Ba3SeTe2 (P-6m2)

Ba3SeTe2 was modelled from Ca3SeTe2 (P-6m2; itself a randomly generated crystal) by replacing Ca by Ba.

How was it computed?
Structure relaxed by PBEsol in the program Quantum ESPRESSO. Also run on that structure: G0W0@PBE (ABINIT). Relaxed separately: the machine-learned potential PET-OMat-S.

Computing times, on virtual CPUs of a shared server
Method | k-points | One run
PBEsol (Quantum ESPRESSO) | 6×6×2 | not given
GLLB-SC (GPAW) | 6×6×2 | 2.1 min on 2 CPUs
HSE06@PBE (GPAW) | 3×3×1 | 27 s on 2 CPUs
G0W0@PBE (ABINIT) | 3×3×1 | not given
PET-OMat-S | n/a | under 1 s on 1 CPU
One run is the wall time to compute the 6-atom cell from scratch, at fixed geometry with those k-points, plus any analysis of its bands, orbitals and charges, which differs between methods.

The G0W0@PBE k-mesh misses a band edge, which was reached by a step of 0.19 eV along the PBEsol bands. Spin-orbit coupling is left out of the properties listed below, though the crystal holds Te.

What does the calculation predict?
Property | PBEsol | G0W0@PBE | PET-OMat-S
Band gap (eV) | 1.69 | 2.82 | n/a
Formation energy (eV/atom) | −1.805 | n/a | −1.815
Volume per atom (Å³) | 39.62 | n/a | 42.14
Bulk modulus (GPa) | 34 | n/a | 29
Harmonic-mean electron mass (m_e) | 0.512 | n/a | n/a

In PBEsol the gap is indirect; the valence edge is mainly Te p and Se p; the conduction edge is mainly Ba d. GLLB-SC in the program GPAW disagrees on the band gap, giving 3.54 eV.

What is known of its stability?
At 0 K, PBEsol finds no imaginary vibration at the zone centre.

Where are the atoms?
The crystal is hexagonal (P-6m2). Its primitive cell in JSON:
{"lattice_angstrom": [[4.7192, 0.0, 0.0], [-2.3596, 4.087, 0.0], [0.0, 0.0, 12.3264]], "species": ["Ba", "Ba", "Ba", "Se", "Te", "Te"], "fractional": [[0.3333, 0.6667, 0.1577], [0.0, 0.0, 0.5], [0.3333, 0.6667, 0.8423], [0.0, 0.0, 0.0], [0.6667, 0.3333, 0.3279], [0.6667, 0.3333, 0.6721]]}